Relaxed surfaces of Cu2BeSiTe4 (I-42m)

Miller indices refer to the conventional cell with roughly a = 5.9 Å, c = 11.9 Å. A slab's termination, or an adsorbate's site, needn't be the most stable one. Unless it was free, the lattice is the bulk crystal's, which may come from another functional.

A (102) slab with H added as an adsorbate (Be4Cu8HSi4Te16, net moment 0.3 μB), relaxed in r2SCAN+rVV10 with the first 16 atoms held:
33
Lattice="5.7848 0 0 0 16.5557 0 0 0 20.5242" pbc="T T F"
Te 1.351 4.124 5.696
Te 1.352 12.309 5.726
Te 1.202 0.004 5.819
Te 1.237 8.36 5.778
Cu 2.426 6.252 6.399
Be 2.433 10.386 6.445
Si 2.402 2.068 6.468
Cu 2.364 14.436 6.476
Te 4.304 10.367 7.949
Be 0 0 7.978
Te 4.373 2.041 7.998
Cu 0 4.139 7.978
Te 4.304 6.188 8.006
Si 0 8.278 7.978
Cu 0 12.417 7.978
Te 4.373 14.515 7.957
Te 1.411 0.122 9.99
Te 1.51 4.211 9.982
Si 2.858 14.553 10.038
Be 2.917 6.255 10.073
Te 1.51 8.329 10.051
Te 1.438 12.416 10.079
Cu 3.016 2.123 10.233
Cu 3.1 10.398 10.232
Cu 5.308 8.453 11.549
Cu 5.327 0.136 11.613
Be 5.352 12.515 11.584
Si 5.733 4.334 11.997
Te 4.13 6.303 12.165
Te 4.144 14.542 12.203
Te 4.334 2.275 12.395
Te 4.36 10.577 12.425
H 0.867 4.511 13.15

A (102) slab with H added as an adsorbate (Be4Cu8HSi4Te16), relaxed in HSE06+D4 with the first 16 atoms held:
33
Lattice="5.7848 0 0 0 16.5557 0 0 0 20.5242" pbc="T T F"
Te 1.351 4.124 5.696
Te 1.352 12.309 5.726
Te 1.202 0.004 5.819
Te 1.237 8.36 5.778
Cu 2.426 6.252 6.399
Be 2.433 10.386 6.445
Si 2.402 2.068 6.468
Cu 2.364 14.436 6.476
Te 4.304 10.367 7.949
Be 0 0 7.978
Te 4.373 2.041 7.998
Cu 0 4.139 7.978
Te 4.304 6.188 8.006
Si 0 8.278 7.978
Cu 0 12.417 7.978
Te 4.373 14.515 7.957
Te 1.42 0.125 9.944
Te 1.518 4.257 9.966
Be 2.924 6.269 10.031
Te 1.525 8.327 10.004
Si 2.859 14.575 10.001
Te 1.446 12.461 10.073
Cu 3.001 2.155 10.224
Cu 3.092 10.435 10.227
Cu 5.339 8.489 11.53
Be 5.353 12.563 11.534
Cu 5.344 0.176 11.593
Si 5.737 4.388 11.953
Te 4.122 6.331 12.107
Te 4.136 14.569 12.148
Te 4.355 2.344 12.366
Te 4.396 10.64 12.397
H 0.862 4.588 13.109
